Relaxed structures: amorphous Co68B16P16

A learned potential made each cell by melting and quenching, and DFT then relaxed it at 0 K.

A cell of the glass, with its volume free (16 B, 68 Co and 16 P atoms), relaxed in r2SCAN:
100
Lattice="9.9785 0 0 0 9.9785 0 0 0 9.9785" pbc="T T T"
P 9.244 8.611 0.046
Co 0.746 7.008 0.142
Co 4.415 2.269 0.21
Co 1.101 4.517 0.317
Co 8.139 6.684 0.335
P 8.789 4.327 0.535
Co 0.774 0.094 0.593
P 6.122 7.686 0.602
P 6.687 0.969 0.789
Co 4.986 9.646 0.913
Co 4.035 7.15 1.108
P 5.607 4.172 1.202
Co 3.457 4.55 1.178
Co 0.061 2.501 1.354
Co 7.547 9.046 1.444
Co 2.871 0.766 1.534
B 2.106 2.841 1.477
P 1.943 6.156 1.749
Co 6.521 6.013 1.981
Co 9.469 5.758 2.11
Co 5.814 2.23 2.226
Co 9.769 8.198 2.254
Co 2.19 8.311 2.254
B 1.15 0.028 2.507
Co 7.761 3.743 2.466
B 3.903 9.257 2.566
Co 9.19 0.565 2.652
Co 3.576 2.676 2.835
Co 5.535 8.158 2.81
Co 1.43 4.253 2.906
Co 3.801 6.272 3.279
Co 1.409 1.771 3.389
Co 5.392 4.435 3.384
B 2.739 0.267 3.51
Co 7.846 7.409 3.511
P 7.085 9.57 3.485
P 9.346 2.663 3.592
B 7.33 5.272 3.722
Co 1.219 6.699 3.839
Co 4.961 0.403 3.911
B 5.986 6.465 3.871
Co 7.42 1.576 4.201
Co 9.231 4.768 4.204
Co 3.299 8.496 4.434
Co 0.924 9.255 4.354
P 5.244 2.558 4.453
Co 3.304 4.196 4.618
B 1.615 5.127 4.845
P 9.456 7.388 4.966
B 2.94 6.524 5.096
Co 3.147 1.785 5.246
Co 5.938 8.197 5.172
Co 9.771 1.179 5.268
Co 0.995 3.304 5.347
Co 6.963 3.756 5.296
Co 8.308 9.246 5.277
Co 4.972 5.837 5.454
Co 7.634 6.092 5.598
P 4.355 9.79 5.953
B 7.828 1.184 6.06
Co 0.187 5.608 6.169
Co 1.471 7.607 6.231
Co 5.812 1.378 6.277
B 0.228 9.302 6.349
Co 4.632 3.649 6.528
Co 2.306 9.746 6.514
Co 3.9 7.709 6.649
B 2.64 3.233 6.655
P 8.745 4.126 6.686
Co 2.706 5.388 6.706
P 6.836 9.42 7.013
Co 1.176 1.717 7.15
Co 8.911 7.652 7.205
Co 6.251 7.202 7.274
Co 8.916 0.297 7.486
Co 7.668 2.476 7.512
Co 6.688 4.753 7.623
P 4.636 5.747 7.667
Co 3.617 1.613 7.755
Co 1.172 3.957 7.858
B 2.698 8.371 8.018
P 1.07 6.374 8.052
P 5.612 2.723 8.196
B 7.614 6.496 8.432
Co 0.79 8.861 8.35
B 2.183 0.348 8.615
Co 9.161 5.32 8.557
Co 5.817 0.635 8.749
Co 3.388 3.974 8.728
B 0.4 0.987 8.848
Co 9.453 2.817 8.933
Co 4.793 8.247 8.869
Co 7.379 8.612 8.932
Co 3.022 6.35 9.113
B 3.806 0.416 9.431
Co 1.9 2.218 9.556
Co 5.65 5.761 9.619
Co 8.562 0.806 9.811
Co 2.702 8.782 9.937
Co 6.999 3.013 9.959

A cell of the glass, with its volume free (16 B, 68 Co and 16 P atoms), relaxed in r2SCAN:
100
Lattice="9.9708 0 0 0 9.9708 0 0 0 9.9708" pbc="T T T"
Co 1.953 1.903 0.137
Co 5.864 0.964 0.213
Co 6.421 5.904 0.189
Co 5.737 8.519 0.227
Co 3.184 9.039 0.239
Co 5.061 3.33 0.291
B 7.842 1.748 0.358
P 8.806 5.158 0.441
Co 9.22 7.266 0.549
P 1.403 7.847 0.681
Co 8.031 9.673 0.731
Co 0.112 3.438 0.76
P 2.25 3.854 1.044
B 7.258 7.649 1.043
Co 7.53 3.573 1.116
Co 0.711 0.021 1.243
Co 3.854 1.271 1.549
Co 3.892 5.152 1.566
Co 1.074 5.759 1.551
P 4.555 9.076 2.004
Co 8.909 1.776 2.132
P 5.91 4.588 2.096
Co 5.352 6.929 2.192
Co 7.705 6.006 2.32
Co 2.901 7.374 2.277
Co 5.818 2.315 2.376
Co 1.38 2.142 2.468
Co 0.585 8.093 2.745
Co 6.654 8.914 2.657
P 8.837 9.572 2.754
Co 2.582 9.727 2.786
Co 9.628 4.263 2.923
B 9.558 6.408 2.945
Co 2.251 4.174 3.294
P 3.404 2.19 3.554
Co 7.414 3.68 3.682
Co 0.602 0.385 3.768
Co 4.935 0.526 3.817
Co 7.344 1.01 3.783
P 3.544 5.974 3.825
Co 4.743 4.015 3.88
P 6.539 7 4.029
Co 8.491 7.886 4.042
B 2.15 8.181 4.1
Co 1.245 6.234 4.152
Co 4.282 8.149 4.2
B 6.013 2.345 4.482
Co 9.435 2.414 4.493
Co 8.712 5.668 4.689
P 0.56 4.297 5.04
Co 1.877 2.462 5.124
Co 2.633 9.819 5.276
B 7.716 2.49 5.411
Co 5.11 6.13 5.445
Co 0.572 8.305 5.414
Co 6.437 8.692 5.43
Co 8.62 9.925 5.367
Co 4.276 2.138 5.6
Co 3.044 4.782 5.68
P 0.658 0.762 5.867
Co 6.174 3.715 5.942
P 4.662 9.788 5.973
Co 2.74 7.307 6.097
Co 6.509 1.129 6.182
P 7.135 5.659 6.342
Co 8.669 4.086 6.455
Co 8.379 7.575 6.498
Co 0.405 6.208 6.641
B 2.957 2.995 6.843
Co 9.139 1.865 7.011
B 4.464 3.915 6.976
B 1.638 9.262 6.98
B 7.597 9.393 7.023
Co 1.232 3.991 7.071
B 7.197 2.734 7.389
Co 1.816 1.497 7.531
Co 4.096 5.85 7.631
Co 9.688 9.447 7.584
B 2.139 5.767 7.674
Co 3.381 9.549 7.709
Co 6.198 7.01 7.764
Co 5.793 9.423 7.903
Co 5.098 2.165 7.971
Co 6.131 4.443 8.249
Co 8.294 5.858 8.323
B 9.531 7.458 8.278
Co 1.49 7.781 8.319
Co 7.532 0.92 8.444
P 4.263 7.835 8.633
P 0.615 2.876 8.682
Co 8.472 3.421 8.844
Co 3.125 3.889 8.76
Co 7.778 8.349 8.813
Co 0.664 5.378 9.035
P 3.695 1.098 9.247
B 6.654 2.694 9.282
Co 9.64 1.103 9.489
B 4.62 5.157 9.459
B 9.736 8.995 9.506
Co 2.902 6.373 9.742

A cell of the glass, with its volume free (16 B, 68 Co and 16 P atoms), relaxed in r2SCAN:
100
Lattice="9.9952 0 0 0 9.9952 0 0 0 9.9952" pbc="T T T"
B 8.41 2.737 0.287
P 1.742 7.498 0.438
Co 3.321 5.868 0.489
P 9.299 5.519 0.587
Co 5.296 7.237 0.749
P 9.236 9.608 0.742
Co 3.61 2.619 0.779
Co 6.373 3.172 0.946
Co 7.32 8.427 1.018
P 1.952 4.14 1.117
Co 7.68 1.122 1.187
Co 2.745 0.303 1.291
Co 7.143 5.817 1.264
P 5.127 4.859 1.427
P 4.764 9.319 1.355
Co 0.293 1.412 1.748
Co 0.804 8.686 2.007
Co 3.237 7.906 2.087
Co 1.552 6.031 2.203
Co 5.071 1.322 2.348
Co 9.281 6.742 2.408
Co 0.152 3.974 2.466
B 6.887 2.327 2.668
Co 3.423 4.417 2.702
P 7.259 7.377 2.947
Co 8.556 9.287 2.918
B 7.055 0.596 3.022
Co 2.356 1.825 3.114
Co 5.194 6.255 3.14
B 3.128 6.337 3.348
Co 5.904 9.052 3.264
Co 5.66 3.747 3.355
P 2.46 9.527 3.445
Co 8.63 1.757 3.586
Co 7.679 5.355 3.685
B 0.553 2.331 3.938
B 0.227 5.607 3.854
Co 0.485 0.16 4.118
Co 1.301 7.423 4.181
Co 1.788 4.021 4.342
P 3.834 2.855 4.413
P 7.429 3.307 4.492
Co 3.841 7.937 4.489
Co 6.122 1.421 4.567
Co 3.938 0.534 4.694
Co 9.447 4.026 4.82
B 5.808 5.38 4.845
Co 6.567 7.259 5.003
Co 3.685 5.584 5.144
Co 9.091 6.786 5.19
Co 8.181 9.742 5.344
P 5.494 9.186 5.437
B 0.061 8.653 5.52
Co 2.019 1.733 5.557
Co 2.032 9.144 5.713
Co 9.626 1.781 5.813
Co 5.268 3.722 5.857
Co 1.145 5.634 6.047
B 2.626 7.176 5.988
Co 7.555 4.96 6.093
B 0.858 3.474 6.191
Co 7.253 2.364 6.415
Co 2.865 3.809 6.581
B 3.249 0.375 6.697
B 7.604 6.836 6.744
Co 5.588 6.067 6.889
Co 5.361 0.816 7.011
Co 3.988 8.39 6.961
B 3.35 1.996 7.174
Co 8.915 8.247 7.197
Co 6.521 8.49 7.175
Co 0.487 0.044 7.268
P 8.408 0.883 7.427
Co 9.169 3.547 7.49
B 4.396 4.601 7.514
Co 1.225 7.646 7.621
Co 1.326 2.283 7.842
P 6.556 3.967 7.767
B 1.101 4.401 7.789
Co 9.265 5.943 7.823
Co 3.127 6.113 7.774
B 2.395 9.303 7.837
Co 4.746 2.82 8.292
P 5.03 7.323 8.555
Co 3.371 0.81 8.799
Co 7.115 2.037 8.841
Co 7.266 6.978 8.946
Co 2.765 3.994 8.988
Co 7.915 9.478 8.95
Co 5.409 5.171 9.244
Co 9.503 1.331 9.341
Co 1.131 5.767 9.315
Co 5.638 9.393 9.339
Co 7.853 4.41 9.418
Co 3.397 8.411 9.476
Co 1.223 9.503 9.515
Co 9.541 7.624 9.768
Co 0.222 3.586 9.863
P 5.331 1.454 9.957
P 1.673 1.749 9.951

A cell of the glass, with its volume free (16 B, 68 Co and 16 P atoms), relaxed in r2SCAN:
100
Lattice="9.9902 0 0 0 9.9902 0 0 0 9.9902" pbc="T T T"
Co 8.531 8.765 0.079
B 5.995 4.068 0.306
Co 7.459 6.368 0.531
Co 0.856 0.321 0.599
Co 0.569 7.505 0.621
Co 0.389 3.183 0.803
Co 4.444 5.373 0.817
P 2.712 3.944 0.865
Co 4.639 2.795 1.116
P 4.363 9.018 1.069
Co 3.113 0.838 1.184
B 7.913 0.417 1.282
Co 9.733 5.368 1.341
Co 7.107 2.308 1.442
P 5.695 6.717 1.931
Co 6.958 8.58 1.971
B 8.55 3.842 2.077
P 8.728 7.228 2.067
Co 2.234 8.558 2.096
Co 6.428 4.578 2.162
Co 5.377 0.562 2.332
Co 9.456 1.762 2.261
Co 2.194 5.492 2.282
Co 9.521 9.324 2.28
Co 2.319 2.778 2.585
B 5.914 2.434 3.035
Co 1.529 0.575 3.095
B 4.193 1.999 3.069
Co 4.588 8.325 3.146
Co 0.623 7.015 3.171
Co 7.612 0.811 3.322
B 2.983 7.121 3.272
B 3.556 0.266 3.379
Co 0.188 3.833 3.372
Co 8.419 5.57 3.52
Co 4.502 5.734 3.517
Co 7.612 3.244 3.838
B 0.702 8.89 3.873
P 3.216 4.114 4.037
Co 8.469 8.193 4.123
P 6.375 9.222 4.074
B 6.43 4.932 4.187
Co 6.459 6.972 4.151
P 0.878 2.069 4.587
Co 2.567 8.7 4.598
Co 5.153 3.399 4.717
Co 9.585 0.303 4.813
Co 3.153 1.804 4.775
P 0.209 5.529 4.834
Co 2.343 6.171 4.843
B 8.304 1.829 4.993
Co 4.652 9.782 5.284
B 7.692 4.619 5.4
Co 1.679 3.934 5.467
Co 4.375 7.213 5.497
Co 0.542 7.661 5.559
B 5.304 1.638 5.705
Co 7.071 0.472 5.762
Co 9.275 3.492 5.803
Co 8.361 6.528 5.916
Co 6.084 5.547 6.121
Co 6.411 8.158 6.322
P 8.788 8.811 6.289
P 2.894 0.185 6.412
Co 6.903 2.884 6.398
Co 3.754 5.114 6.586
Co 1.501 1.926 6.779
Co 8.985 1.431 7.005
Co 3.98 2.511 7.017
Co 0.848 9.572 6.981
Co 0.455 5.441 7.072
B 5.36 4.003 7.273
Co 2.251 7.118 7.253
Co 8.036 4.784 7.543
Co 5.381 0.543 7.573
P 2.074 3.957 7.594
Co 4.247 8.366 7.6
B 7.195 1.336 7.978
Co 9.628 7.562 7.992
Co 7.819 9.483 8.034
B 8.013 2.878 8.183
Co 7.34 7.077 8.198
Co 9.976 3.372 8.357
B 6.07 8.753 8.357
Co 2.691 0.229 8.57
P 0.522 1.165 8.599
P 3.991 6.321 8.632
Co 5.972 5.295 8.733
Co 6.03 2.752 8.803
Co 3.875 4.103 8.867
P 1.241 8.605 8.889
P 9.394 5.673 9.152
P 4.325 1.474 9.321
Co 2.181 2.448 9.339
Co 1.655 5.328 9.492
Co 8.594 1.441 9.605
Co 5.455 7.603 9.809
Co 2.964 7.826 9.816
Co 6.292 0.171 9.93
Co 8.03 4.009 9.958
